Relaxed point defects in Bi6SeO12 (R-3)

Each is one defect in a periodic cell, named by the atoms that it adds and removes. Nearby atoms may have rearranged, and its site needn't be the most stable one. Unless it was free, the lattice is the bulk crystal's, which may come from another functional.

O in place of one Se atom (Bi24O49Se3, charge +4), loosely relaxed in r2SCAN:
76
Lattice="-5.2062 9.0173 0 5.2062 9.0173 0 0 6.0116 -12.2477" pbc="T T T"
Bi 0.761 9.762 -12.24
Bi -0.602 20.334 -12.231
Bi -2.391 12.704 -12.112
Bi 1.221 13.809 -12.109
O 4.359 14.866 -12.127
O 1.643 11.653 -11.72
O -1.273 10.118 -11.602
O -0.908 14.319 -11.507
O 3.405 15.587 -11.485
O -3.717 16.941 -11.419
O 0.774 21.844 -11.26
O -1.099 16.751 -10.221
O 1.461 17.685 -10.209
O -0.621 19.366 -10.234
O -1.816 12.361 -9.854
O 0.693 10.075 -9.817
O 1.242 13.585 -9.755
Bi -1.449 10.237 -9.286
Bi 2.232 11.636 -9.339
Bi 1.613 7.884 -9.16
Bi -0.842 14.21 -9.154
Se -0.027 17.986 -9.214
Bi -4.41 12.795 -9.06
Bi 2.887 15.455 -9.009
O 3.925 13.513 -8.835
O -3.313 14.68 -8.784
O -0.711 7.908 -8.56
O 0.503 16.469 -8.212
O -1.576 18.152 -8.2
O 0.86 19.124 -8.164
O -0.824 10.635 -7.124
O 1.686 11.51 -7.135
O -0.343 13.25 -7.146
O 3.054 15.403 -6.828
O 0.56 4.249 -6.6
O 1.271 7.604 -6.595
Bi -0.803 8.212 -6.283
Bi 3.612 13.21 -6.207
Bi -3.071 14.664 -6.2
Bi 2.819 9.458 -6.056
Bi -3.785 10.795 -6.062
Se 0.086 11.884 -6.104
Bi 0.748 15.892 -6.075
O -3.429 8.711 -5.616
O 4.449 10.984 -5.51
O -1.297 16.498 -5.359
O 0.653 10.386 -5.095
O -1.382 12.088 -5.113
O 1.132 12.976 -5.087
O -0.817 6.864 -4.217
O -0.931 4.241 -3.981
O 1.519 5.738 -4.031
O -3.985 10.668 -3.595
O 3.353 9.496 -3.447
Bi 4.411 11.294 -3.255
Bi -2.808 8.748 -3.189
Bi -1.387 16.313 -3.174
O 0.767 16.325 -3.242
Se 0.024 5.958 -2.971
Bi -2.199 12.564 -3.013
Bi 1.563 13.865 -3.004
Bi 0.844 9.92 -2.906
O -0.624 14.043 -2.555
O 2.142 11.711 -2.516
O -1.224 10.604 -2.42
O 0.747 7.294 -2.091
O 0.893 4.567 -2.025
O -1.4 5.839 -1.961
O -0.611 2.382 -1.195
O -2.79 8.809 -0.965
O 3.794 7.88 -0.651
O 1.326 13.563 -0.654
O -2.15 12.398 -0.65
O 0.589 10.222 -0.514
Bi 2.363 11.696 -0.159
Bi -1.581 10.36 -0.119

O in place of one Se atom (Bi24O49Se3, charge -2), loosely relaxed in r2SCAN:
76
Lattice="-5.2062 9.0173 0 5.2062 9.0173 0 0 6.0116 -12.2477" pbc="T T T"
Bi -2.461 12.644 -12.186
Bi 0.698 9.733 -12.148
Bi 1.345 13.761 -12.1
O 4.299 14.878 -12.088
O 2.014 11.676 -11.587
O -1.515 10.031 -11.509
O -0.832 13.981 -11.48
O 3.267 15.581 -11.435
O -3.702 16.824 -11.289
O 0.716 21.825 -11.247
O 1.582 17.562 -10.21
O -0.53 19.255 -10.227
O -0.898 16.666 -10.092
O 0.579 10.229 -9.782
O -1.97 12.322 -9.689
O 1.24 13.52 -9.637
Bi -1.577 10.187 -9.261
Bi 2.217 11.61 -9.298
Bi -0.832 14.163 -9.186
Se 0.041 17.883 -9.178
Bi 1.564 7.844 -9.124
Bi -4.37 12.748 -9.126
Bi 2.866 15.481 -8.996
O -3.364 14.694 -8.908
O -0.639 7.862 -8.701
O 3.951 13.524 -8.706
O 1.057 19.048 -8.216
O 0.663 16.412 -8.113
O -1.38 18.116 -8.096
O -0.965 10.832 -7.104
O 1.557 11.579 -7.1
O -0.338 13.404 -7.069
O 3.221 15.426 -6.734
O 1.251 7.505 -6.602
O -4.52 13.237 -6.541
Bi 3.745 13.298 -6.3
Bi -0.738 8.264 -6.232
Bi -2.969 14.656 -6.162
Se 0.052 11.948 -6.093
Bi 2.947 9.464 -6.023
Bi -3.736 10.731 -6.044
Bi 0.802 15.822 -5.975
O 4.54 10.908 -5.813
O -3.343 8.655 -5.656
O -1.258 16.494 -5.456
O 0.517 10.437 -5.113
O -1.404 12.28 -5.068
O 1.135 13.019 -5.046
O -0.976 5.073 -4.264
O 1.634 5.881 -4.084
O -0.373 7.627 -4.107
O 3.339 9.481 -3.661
O -3.98 10.571 -3.542
O 0.692 16.245 -3.44
Bi 4.4 11.463 -3.24
Bi -1.472 16.374 -3.177
Se -0.014 6.1 -3.112
Bi -2.792 8.606 -3.091
Bi -2.267 12.455 -2.974
Bi 1.443 13.775 -2.965
Bi 0.794 9.805 -2.934
O -0.679 13.951 -2.553
O -1.243 10.535 -2.515
O 1.946 11.671 -2.511
O 0.428 4.634 -2.209
O -1.507 6.421 -2.197
O 0.969 7.205 -2.019
O -0.877 2.282 -1.115
O -3.026 8.55 -0.947
O 3.715 7.983 -0.795
O -2.102 12.422 -0.693
O 0.889 10.049 -0.59
O 1.235 13.372 -0.607
Bi 2.357 11.571 -0.19
Bi -1.716 10.29 -0.043
Bi -0.761 14.179 -0.004

O in place of one Se atom (Bi24O49Se3, charge -4), loosely relaxed in r2SCAN:
76
Lattice="-5.2062 9.0173 0 5.2062 9.0173 0 0 6.0116 -12.2477" pbc="T T T"
Bi 0.661 9.741 -12.242
Bi -2.349 12.579 -12.196
Bi 1.646 13.753 -12.207
O -1.394 10.418 -11.624
O 1.968 11.703 -11.573
O -0.557 13.886 -11.6
O -0.218 6.438 -11.448
O 0.687 21.783 -11.233
O 0.689 7.495 -11.106
O 3.634 15.864 -11.127
O 1.44 17.596 -10.166
O -1.063 16.857 -10.135
O -0.481 19.411 -10.079
O 0.632 10.169 -9.693
O -1.946 12.385 -9.698
O 1.339 13.584 -9.59
Bi -1.523 10.25 -9.331
Bi 2.237 11.595 -9.302
Bi -0.742 14.222 -9.334
Se -0.01 17.955 -9.181
Bi -4.382 12.676 -9.131
Bi 1.508 7.797 -8.997
Bi 2.881 15.485 -8.996
O 4.01 13.575 -8.688
O -3.372 14.66 -8.721
O -0.679 7.927 -8.504
O 0.464 16.426 -8.14
O -1.552 18.247 -8.096
O 1.043 19.033 -8.118
O -1.112 10.869 -7.177
O 1.421 11.616 -7.177
O -0.489 13.465 -7.188
O 1.274 7.522 -6.658
O 3.311 15.388 -6.62
O -4.514 13.175 -6.514
Bi 3.772 13.295 -6.252
Bi -0.771 8.262 -6.214
Se -0.051 12.004 -6.166
Bi -2.919 14.583 -6.226
Bi 2.979 9.411 -6.037
Bi -3.705 10.705 -6.047
Bi 0.75 15.834 -6.031
O 4.564 10.827 -5.767
O -3.296 8.613 -5.72
O -1.242 16.538 -5.673
O 0.348 10.545 -5.156
O -1.533 12.381 -5.176
O 0.991 13.094 -5.169
O -0.956 4.931 -4.16
O 1.555 5.772 -4.113
O -0.386 7.513 -4.098
O -3.948 10.475 -3.539
O 0.667 16.2 -3.469
O 3.377 9.375 -3.437
Bi 4.403 11.317 -3.23
Se 0.034 6.051 -3.104
Bi -2.814 8.564 -3.133
Bi 1.472 13.825 -3.059
Bi -1.533 16.196 -3.089
Bi 0.85 9.812 -3.023
Bi -2.318 12.41 -2.962
O -1.225 10.493 -2.574
O 1.944 11.698 -2.621
O -0.664 13.824 -2.572
O 0.568 4.642 -2.119
O -1.438 6.326 -2.131
O 1.05 7.224 -2.058
O -0.774 2.309 -1.121
O 3.791 7.247 -0.966
O -2.913 8.609 -1.007
O 0.754 10.027 -0.786
O 1.403 13.746 -0.811
O -2.231 12.232 -0.741
Bi -1.423 10.191 -0.233
Bi 2.387 11.703 -0.229
Bi -0.687 14.34 -0.085

O in place of one Se atom (Bi24O49Se3, charge -6), relaxed in r2SCAN:
76
Lattice="-5.2062 9.0173 0 5.2062 9.0173 0 0 6.0116 -12.2477" pbc="T T T"
Bi -2.285 12.614 -12.21
Bi 1.62 13.757 -12.212
O -1.349 10.511 -11.765
O 1.729 11.698 -11.717
O -0.528 13.907 -11.713
O -0.303 6.424 -11.471
O 0.688 7.415 -11.153
O 3.591 15.985 -11.187
O 0.662 21.826 -11.231
O -0.987 16.862 -10.184
O 1.494 17.568 -10.17
O -0.391 19.391 -10.118
O 0.613 10.159 -9.463
O -1.901 12.346 -9.489
Bi -1.592 10.149 -9.32
Bi 2.32 11.548 -9.331
O 1.233 13.454 -9.294
Bi -0.808 14.275 -9.277
Se 0.034 17.942 -9.213
Bi 1.446 7.825 -9.062
Bi -4.349 12.656 -9.121
Bi 2.796 15.403 -9.043
O 3.99 13.482 -8.698
O -3.393 14.672 -8.731
O -0.735 7.83 -8.568
O 0.567 16.421 -8.17
O -1.474 18.167 -8.139
O 1.066 19.033 -8.146
O -1.513 10.265 -7.166
O 2.275 11.475 -7.19
O -0.809 14.173 -7.123
O 1.27 7.624 -6.787
O 3.151 15.319 -6.779
O -4.484 13.119 -6.622
Bi -0.911 8.196 -6.301
Bi 3.774 13.177 -6.34
Bi -2.947 14.691 -6.29
Bi 2.948 9.531 -6.136
Bi -3.599 10.659 -6.102
Bi 0.62 15.727 -6.089
Se -0.035 11.973 -6.02
O -3.349 8.581 -5.657
O -0.59 19.799 -5.715
O -1.259 16.57 -5.595
O 0.435 10.507 -5.199
O -1.507 12.29 -5.157
O 1.011 13.09 -5.185
O -0.933 4.982 -4.136
O 1.53 5.835 -4.057
O -0.423 7.536 -4.026
O -3.938 10.506 -3.382
O 3.358 9.418 -3.296
Bi 4.424 11.332 -3.268
O 0.659 16.221 -3.282
Se 0.024 6.072 -3.103
Bi -2.844 8.587 -3.141
Bi -1.542 16.245 -3.092
Bi 0.893 9.777 -2.999
Bi 1.5 13.898 -3.04
Bi -2.332 12.428 -2.915
O -1.185 10.516 -2.568
O 1.916 11.746 -2.623
O -0.653 13.84 -2.593
O 0.603 4.644 -2.092
O -1.46 6.293 -2.072
O 1.043 7.306 -2.02
O -0.787 2.323 -1.157
O -2.873 8.626 -1.002
O 3.769 7.261 -0.948
O 0.824 10.018 -0.786
O 1.393 13.857 -0.832
O -2.202 12.25 -0.742
Bi -1.382 10.18 -0.252
Bi 2.445 11.728 -0.269
Bi -0.647 14.407 -0.093
Bi 0.666 3.781 -0.021

O in place of one Se atom (Bi24O49Se3, charge +1, atomic moments summing to 0.9 μB), loosely relaxed in r2SCAN:
76
Lattice="-5.2062 9.0173 0 5.2062 9.0173 0 0 6.0116 -12.2477" pbc="T T T"
Bi 0.716 9.72 -12.214
Bi -0.629 20.276 -12.231
Bi -2.416 12.613 -12.11
Bi 1.192 13.771 -12.124
O 4.339 14.756 -12.144
O 1.66 11.594 -11.789
O -1.321 10.284 -11.639
O -0.932 14.245 -11.48
O 3.345 15.396 -11.45
O -3.658 16.904 -11.315
O 0.711 21.813 -11.266
O -1.048 16.7 -10.182
O 1.483 17.594 -10.196
O -0.539 19.298 -10.226
O 0.647 10.096 -9.832
O -1.909 12.359 -9.781
O 1.164 13.489 -9.773
Bi -1.488 10.237 -9.301
Bi 2.196 11.625 -9.322
Bi -0.871 14.227 -9.157
Se 0.029 17.948 -9.182
Bi 1.578 7.863 -9.1
Bi -4.41 12.774 -9.079
Bi 2.878 15.469 -8.972
O -3.362 14.686 -8.933
O -0.679 7.868 -8.67
O 3.901 13.472 -8.735
O 0.563 16.405 -8.153
O 1.017 19.069 -8.189
O -1.434 18.138 -8.141
O -0.876 10.777 -7.16
O 1.646 11.548 -7.152
O -0.297 13.364 -7.109
O 3.172 15.406 -6.75
O 1.253 7.519 -6.594
O -4.56 13.263 -6.612
Bi 3.704 13.255 -6.265
Bi -0.756 8.231 -6.245
Bi -3.745 10.757 -6.056
Se 0.085 11.936 -6.119
Bi -3.013 14.658 -6.148
Bi 2.94 9.492 -5.99
Bi 0.784 15.849 -6.008
O 4.532 10.955 -5.717
O -3.368 8.673 -5.62
O -1.268 16.491 -5.44
O 0.588 10.409 -5.13
O -1.373 12.205 -5.108
O 1.16 12.981 -5.078
O -0.906 4.838 -4.157
O 1.602 5.803 -4.051
O -0.507 7.452 -4.12
O 3.297 9.459 -3.577
O -3.904 10.617 -3.616
O 0.688 16.295 -3.339
Bi 4.502 11.464 -3.158
Bi -1.487 16.365 -3.214
Se -0.034 6.042 -3.084
Bi -2.814 8.685 -3.147
Bi -2.238 12.496 -3.015
Bi 1.483 13.821 -2.979
Bi 0.797 9.881 -2.944
O -1.256 10.579 -2.459
O 1.928 11.702 -2.451
O -0.63 13.92 -2.451
O 0.546 4.47 -2.118
O -1.494 6.211 -2.105
O 0.912 7.162 -2.036
O -0.522 2.27 -0.983
O -2.859 8.787 -0.918
O 3.794 7.778 -0.711
O -2.219 12.325 -0.664
O 1.348 13.598 -0.582
O 0.511 10.149 -0.494
Bi -1.629 10.307 -0.07
Bi 2.343 11.666 -0.143

O in place of one Se atom (Bi24O49Se3, charge +3, atomic moments summing to 0.9 μB), loosely relaxed in r2SCAN:
76
Lattice="-5.2062 9.0173 0 5.2062 9.0173 0 0 6.0116 -12.2477" pbc="T T T"
Bi 0.769 9.773 -12.243
O 4.422 14.79 -12.196
Bi -0.581 20.331 -12.224
Bi -2.366 12.661 -12.106
Bi 1.244 13.817 -12.105
O 1.687 11.66 -11.742
O -1.255 10.233 -11.648
O -0.903 14.312 -11.505
O 3.47 15.442 -11.478
O -3.742 16.933 -11.402
O 0.797 21.808 -11.254
O -1.142 16.766 -10.205
O 1.393 17.733 -10.206
O -0.659 19.381 -10.212
O 0.703 10.079 -9.829
O -1.817 12.364 -9.835
O 1.226 13.571 -9.79
Bi -1.431 10.242 -9.301
Bi 2.243 11.636 -9.34
Bi 1.607 7.884 -9.159
Bi -0.832 14.227 -9.161
Se -0.048 18.005 -9.2
Bi -4.397 12.78 -9.05
Bi 2.906 15.454 -8.994
O 3.938 13.505 -8.801
O -3.32 14.68 -8.765
O -0.684 7.898 -8.56
O 0.462 16.486 -8.188
O -1.596 18.185 -8.179
O 0.835 19.147 -8.141
O -0.835 10.664 -7.15
O -0.313 13.272 -7.154
O 1.677 11.502 -7.131
O 3.08 15.394 -6.79
O 0.566 4.239 -6.58
O 1.275 7.598 -6.558
Bi -0.799 8.211 -6.266
Bi 3.612 13.212 -6.209
Bi -3.058 14.657 -6.207
Se 0.087 11.891 -6.117
Bi 0.745 15.897 -6.071
Bi 2.815 9.457 -6.044
Bi -3.792 10.793 -6.048
O -3.427 8.71 -5.616
O 4.447 10.972 -5.486
O -1.292 16.51 -5.375
O 0.618 10.381 -5.098
O -1.386 12.117 -5.136
O 1.136 12.964 -5.088
O -0.797 6.893 -4.225
O -0.936 4.243 -3.975
O 1.519 5.732 -4.044
O -3.993 10.66 -3.586
O 3.357 9.481 -3.404
O 0.752 16.322 -3.25
Bi -2.818 8.741 -3.179
Bi 4.4 11.292 -3.237
Bi -1.398 16.299 -3.182
Se 0.033 5.972 -2.977
Bi -2.211 12.559 -3.03
Bi 1.56 13.861 -3.01
Bi 0.822 9.939 -2.898
O -0.622 14.014 -2.564
O -1.25 10.602 -2.459
O 2.148 11.715 -2.533
O 0.769 7.3 -2.102
O 0.869 4.588 -2.031
O -1.41 5.892 -1.992
O -0.572 2.375 -1.182
O -2.798 8.81 -0.96
O 3.85 7.772 -0.68
O -2.215 12.372 -0.675
O 1.359 13.599 -0.671
O 0.526 10.262 -0.535
Bi -1.607 10.356 -0.111
Bi 2.36 11.708 -0.139

O in place of one Se atom (Bi24O49Se3, charge -1, atomic moments summing to 0.9 μB), loosely relaxed in r2SCAN:
76
Lattice="-5.2062 9.0173 0 5.2062 9.0173 0 0 6.0116 -12.2477" pbc="T T T"
Bi 0.695 9.705 -12.156
Bi -2.445 12.638 -12.155
Bi 1.324 13.742 -12.088
O 4.297 14.869 -12.101
O 1.954 11.68 -11.617
O -1.519 10.051 -11.527
O -0.867 14.077 -11.475
O 3.269 15.556 -11.445
O -3.641 16.794 -11.303
O 0.735 21.833 -11.257
O 1.607 17.593 -10.222
O -0.501 19.287 -10.222
O -0.893 16.689 -10.131
O 0.582 10.196 -9.806
O -1.931 12.326 -9.724
O 1.214 13.5 -9.664
Bi -1.57 10.182 -9.263
Bi 2.202 11.598 -9.306
Bi -0.843 14.174 -9.16
Se 0.054 17.906 -9.181
Bi 1.572 7.828 -9.128
Bi -4.381 12.741 -9.118
Bi 2.881 15.476 -8.994
O -3.355 14.678 -8.904
O -0.642 7.854 -8.726
O 3.949 13.507 -8.725
O 1.068 19.047 -8.214
O 0.664 16.413 -8.144
O -1.373 18.11 -8.116
O -0.964 10.816 -7.091
O 1.548 11.568 -7.104
O -0.36 13.388 -7.06
O 3.22 15.42 -6.748
O 1.253 7.496 -6.607
O -4.526 13.232 -6.562
Bi 3.745 13.288 -6.299
Bi -0.733 8.254 -6.228
Bi -2.975 14.646 -6.157
Se 0.047 11.939 -6.088
Bi 2.945 9.467 -6.033
Bi -3.738 10.735 -6.026
Bi 0.807 15.836 -5.99
O 4.532 10.914 -5.804
O -3.338 8.656 -5.65
O -1.258 16.49 -5.462
O 0.527 10.416 -5.099
O -1.416 12.253 -5.052
O 1.125 13.006 -5.046
O -0.966 5.065 -4.264
O 1.643 5.871 -4.071
O -0.373 7.632 -4.098
O 3.31 9.476 -3.668
O -3.986 10.578 -3.554
O 0.691 16.232 -3.438
Bi 4.387 11.451 -3.235
Bi -1.484 16.358 -3.214
Se -0.02 6.094 -3.1
Bi -2.791 8.61 -3.1
Bi -2.258 12.449 -2.965
Bi 1.443 13.802 -2.978
Bi 0.788 9.813 -2.941
O -1.26 10.516 -2.51
O 1.922 11.683 -2.484
O -0.681 13.958 -2.542
O 0.421 4.625 -2.192
O -1.516 6.412 -2.195
O 0.963 7.199 -2.01
O -0.91 2.255 -1.101
O -2.955 8.591 -0.93
O 3.736 7.958 -0.769
O -2.019 12.384 -0.648
O 1.265 13.447 -0.607
O 0.746 10.181 -0.505
Bi 2.328 11.615 -0.191
Bi -1.648 10.272 -0.037
Bi -0.738 14.191 0

O in place of one Se atom (Bi24O49Se3, charge -3, atomic moments summing to 0.9 μB), loosely relaxed in r2SCAN:
76
Lattice="-5.2062 9.0173 0 5.2062 9.0173 0 0 6.0116 -12.2477" pbc="T T T"
Bi 0.676 9.72 -12.18
Bi -2.464 12.591 -12.162
Bi 1.318 13.776 -12.096
O 4.381 14.778 -12.097
O 2.045 11.679 -11.565
O -1.419 10.261 -11.54
O -0.813 13.963 -11.462
O 3.373 15.454 -11.422
O -3.718 16.795 -11.282
O 0.714 21.818 -11.193
O 1.481 17.568 -10.157
O -0.562 19.278 -10.21
O -0.968 16.685 -10.057
O 0.62 10.199 -9.731
O -1.986 12.35 -9.64
O 1.242 13.531 -9.62
Bi -1.543 10.215 -9.308
Bi 2.242 11.61 -9.316
Bi -0.824 14.186 -9.171
Se 0.022 17.896 -9.161
Bi 1.577 7.861 -9.143
Bi -4.36 12.746 -9.085
Bi 2.868 15.485 -8.978
O -3.372 14.696 -8.85
O -0.648 7.868 -8.688
O 3.957 13.549 -8.679
O 1.02 19.063 -8.183
O 0.61 16.392 -8.08
O -1.415 18.141 -8.078
O -0.981 10.835 -7.131
O 1.552 11.572 -7.106
O -0.343 13.407 -7.074
O 3.197 15.43 -6.737
O 1.244 7.53 -6.579
O -4.534 13.247 -6.512
Bi 3.732 13.294 -6.289
Bi -0.743 8.288 -6.237
Bi -2.983 14.669 -6.184
Se 0.045 11.939 -6.103
Bi 2.929 9.49 -6.01
Bi -3.746 10.732 -6.043
Bi 0.801 15.816 -5.966
O 4.525 10.928 -5.83
O -3.352 8.655 -5.672
O -1.268 16.494 -5.463
O 0.481 10.433 -5.134
O -1.426 12.277 -5.09
O 1.118 13 -5.06
O -0.99 5.083 -4.263
O 1.629 5.884 -4.098
O -0.395 7.62 -4.103
O 3.361 9.48 -3.641
O -3.982 10.562 -3.576
O 0.675 16.255 -3.446
Bi 4.422 11.461 -3.214
Bi -1.485 16.351 -3.215
Se -0.019 6.097 -3.115
Bi -2.796 8.606 -3.089
Bi -2.251 12.446 -2.983
Bi 1.447 13.789 -2.977
Bi 0.792 9.773 -2.911
O -1.259 10.506 -2.556
O -0.69 13.965 -2.625
O 1.904 11.675 -2.53
O 0.438 4.626 -2.229
O -1.496 6.406 -2.175
O 0.98 7.189 -2.023
O -0.75 2.245 -1.124
O -3.021 8.548 -0.963
O 3.812 7.909 -0.803
O 0.782 9.935 -0.658
O -1.984 12.402 -0.709
O 1.257 13.532 -0.674
Bi 2.348 11.599 -0.214
Bi -1.685 10.257 -0.052
Bi -0.761 14.194 -0.004

Bi in place of one O atom (Bi25O47Se4, charge +1), loosely relaxed in r2SCAN:
76
Lattice="-5.2062 9.0173 0 5.2062 9.0173 0 0 6.0116 -12.2477" pbc="T T T"
Bi 1.484 13.858 -12.219
Bi 0.739 9.795 -11.97
Bi -2.386 12.537 -11.966
O 1.799 11.716 -11.76
O -1.356 10.524 -11.562
O -0.676 13.949 -11.641
O -4.625 13.569 -11.274
O 3.836 15.33 -11.266
O -4.053 16.154 -11.264
O -0.989 16.844 -10.195
O 1.516 17.739 -10.171
O -0.503 19.444 -10.187
O 0.635 10.176 -9.677
O -1.923 12.422 -9.652
O 1.285 13.529 -9.627
Bi 2.244 11.613 -9.284
Bi -0.711 14.274 -9.308
Bi -1.508 10.329 -9.241
Bi 2.926 15.387 -9.225
Se 0.004 18.014 -9.182
Bi 1.509 7.685 -9.061
Bi -4.451 12.784 -9.116
O -0.666 7.805 -8.757
O -3.312 14.617 -8.793
O 3.915 13.458 -8.668
O 0.532 16.541 -8.203
O -1.479 18.283 -8.155
O 0.999 19.175 -8.159
O -0.894 10.98 -7.132
O 1.666 11.778 -7.106
O -0.336 13.529 -7.142
O -4.464 13.043 -6.796
O 3.189 15.341 -6.799
O 1.214 7.41 -6.722
Bi -1.015 8.243 -6.524
Bi -2.7 14.353 -6.391
Bi 3.668 13.189 -6.348
Bi -3.731 10.76 -6.065
Se 0.095 12.087 -6.106
Bi 0.793 15.809 -6.088
Bi 3.018 9.404 -6.042
O -3.236 8.627 -5.633
O 4.554 10.903 -5.618
O -1.239 16.489 -5.581
O 0.508 10.717 -5.053
O -1.477 12.521 -5.127
O 1.098 13.241 -5.107
O 1.694 5.475 -4.362
Bi 0.966 7.503 -4.372
O -1.412 4.691 -3.995
O -3.873 10.467 -3.654
O 3.405 9.386 -3.598
O 0.774 16.21 -3.626
Bi -2.873 8.644 -3.175
Bi 4.491 11.137 -3.103
Bi -1.347 16.325 -3.125
Bi -2.316 12.519 -3.024
Se -0.475 5.607 -2.855
Bi 1.417 13.835 -2.925
Bi 0.794 10.119 -2.804
O -1.286 10.673 -2.508
O 2.098 11.775 -2.418
O -0.752 13.887 -2.405
O -1.81 6.215 -1.951
O 1.046 7.565 -2.022
O 0.152 4.335 -1.89
O -0.326 1.459 -1.012
O -3.565 8.666 -1.048
O -0.892 16.904 -1.039
O 0.65 10.308 -0.551
O -2.072 12.427 -0.477
O 1.232 13.586 -0.468
Bi -1.541 10.333 -0.073
Se -5.109 9.02 -0.017
Bi 2.285 11.729 -0.006
Bi -0.847 14.195 -0.046

Bi in place of one O atom (Bi25O47Se4, charge +3), loosely relaxed in r2SCAN:
76
Lattice="-5.2062 9.0173 0 5.2062 9.0173 0 0 6.0116 -12.2477" pbc="T T T"
Bi 1.463 13.806 -12.231
Se -5.073 15.196 -12.192
Bi 2.251 17.707 -12.24
Bi 0.75 9.828 -12.065
Bi -2.357 12.499 -12.007
O 1.893 11.719 -11.714
O -1.324 10.547 -11.634
O -0.662 13.916 -11.617
O -4.534 13.78 -11.244
O -3.969 16.366 -11.221
O 3.941 15.568 -11.143
O 1.368 17.678 -10.183
O -0.605 19.435 -10.219
O -1.177 16.864 -10.123
O 0.677 10.158 -9.751
O -1.924 12.411 -9.668
O 1.345 13.58 -9.673
Bi 2.303 11.609 -9.37
Bi -1.469 10.311 -9.284
Bi -0.701 14.236 -9.347
Bi 2.866 15.426 -9.197
Se -0.088 18.028 -9.18
Bi -4.463 12.865 -9.145
Bi 1.537 7.727 -9.034
O -3.268 14.659 -8.792
O 3.946 13.593 -8.663
O -0.773 7.968 -8.536
O 0.367 16.57 -8.156
O -1.61 18.363 -8.17
O 0.881 19.19 -8.187
O -0.281 13.27 -7.241
O -0.82 10.706 -7.117
O 1.739 11.585 -7.083
O -4.447 12.991 -6.839
O 2.947 15.394 -6.719
O 0.908 7.046 -6.548
Bi -2.578 14.14 -6.458
Bi -1.025 8.239 -6.445
Bi 3.658 13.272 -6.307
Bi 2.886 9.675 -6.126
Bi -3.797 10.767 -6.099
Se 0.141 11.958 -6.106
Bi 0.736 15.869 -6.087
O -3.317 8.642 -5.726
O 4.472 10.969 -5.599
O -1.66 16.359 -5.457
O -1.407 12.362 -5.177
O 1.145 13.157 -5.164
O 0.603 10.605 -5.028
Bi 1.502 7.336 -4.517
O -3.329 14.303 -4.385
O -1.398 4.68 -4.016
O -3.939 10.504 -3.695
O 3.339 9.362 -3.56
O 0.807 16.292 -3.63
Bi -2.853 8.772 -3.136
Bi 4.421 11.174 -3.098
Bi -2.269 12.532 -3.02
Bi 1.514 13.778 -2.984
Se -0.382 5.767 -2.916
Bi -1.158 16.368 -2.914
Bi 0.784 10.012 -2.781
O -1.282 10.597 -2.539
O -0.696 13.921 -2.463
O 2.038 11.726 -2.426
O 0.312 4.486 -2.035
O -1.757 6.246 -1.997
O 0.847 7.253 -1.959
O -0.296 1.608 -0.956
O -3.544 8.842 -1.047
O 4.312 8.075 -0.918
O 0.646 10.266 -0.543
O -2.003 12.421 -0.544
O 1.263 13.576 -0.479
Bi -1.557 10.325 -0.056
Bi -0.808 14.159 -0.075

Bi in place of one O atom (Bi25O47Se4, charge +5), loosely relaxed in r2SCAN:
76
Lattice="-5.2062 9.0173 0 5.2062 9.0173 0 0 6.0116 -12.2477" pbc="T T T"
Bi 1.465 13.748 -12.162
Se -5.058 15.097 -12.206
Bi 2.201 17.71 -12.188
Bi 0.729 9.7 -12.057
Bi -2.296 12.418 -11.986
O 1.831 11.653 -11.847
O -0.658 13.908 -11.701
O -1.327 10.427 -11.477
O -4.462 13.768 -11.184
O 3.891 15.392 -11.208
O -4.021 16.347 -11.204
O -0.649 19.48 -10.27
O 1.229 17.637 -10.153
O -1.351 16.93 -10.145
O 1.424 13.623 -9.915
O 0.801 10.062 -9.73
O -1.808 12.418 -9.665
Bi 2.433 11.543 -9.433
Bi -0.676 14.279 -9.376
Bi 2.897 15.411 -9.257
Bi -1.315 10.345 -9.191
Bi -4.388 12.776 -9.16
Se -0.197 18.045 -9.179
Bi 1.615 7.711 -9.054
O -3.063 14.573 -8.662
O -0.788 7.954 -8.565
O 4.03 13.606 -8.577
O -1.807 18.524 -8.287
O 0.726 19.225 -8.177
O 0.085 16.658 -8.089
O -0.29 13.483 -7.209
O -0.421 10.866 -7.117
O 2.098 11.871 -7.102
O -4.424 12.849 -6.885
O 2.813 15.358 -6.846
O 0.821 6.811 -6.576
Bi -1.137 8.052 -6.461
Bi -2.696 14.158 -6.467
Bi 3.786 13.363 -6.364
Bi 2.728 9.951 -6.233
Bi -3.855 10.672 -6.082
Bi 0.634 15.797 -6.061
Se 0.152 12.147 -6.034
O -3.298 8.557 -5.698
O 4.445 10.957 -5.573
O -1.776 16.136 -5.344
O -1.352 12.347 -5.16
O 1.128 13.409 -5.166
O 0.869 10.895 -4.967
Bi 1.428 7.523 -4.682
O -1 6.034 -4.211
O 1.465 5.548 -3.923
O -3.979 10.409 -3.675
O 0.71 16.222 -3.642
O 3.262 9.259 -3.479
Bi -2.901 8.655 -3.15
Bi 4.399 11.021 -3.074
Bi -2.264 12.442 -2.991
Bi 1.534 13.823 -2.905
Bi -1.268 16.257 -2.925
Se -0.128 5.756 -2.773
Bi 0.793 10.076 -2.76
O -1.322 10.528 -2.583
O -0.613 13.808 -2.494
O 2.05 11.762 -2.379
O 0.599 7.169 -2.155
O 0.353 4.259 -2.134
O -1.578 5.86 -1.813
O -0.337 1.523 -0.954
O -3.525 8.831 -1.022
O -0.769 16.929 -0.924
O -2.05 12.38 -0.643
O 0.61 10.273 -0.544
O 1.259 13.593 -0.482
Bi -1.601 10.267 -0.086
Bi -0.839 14.145 -0.146
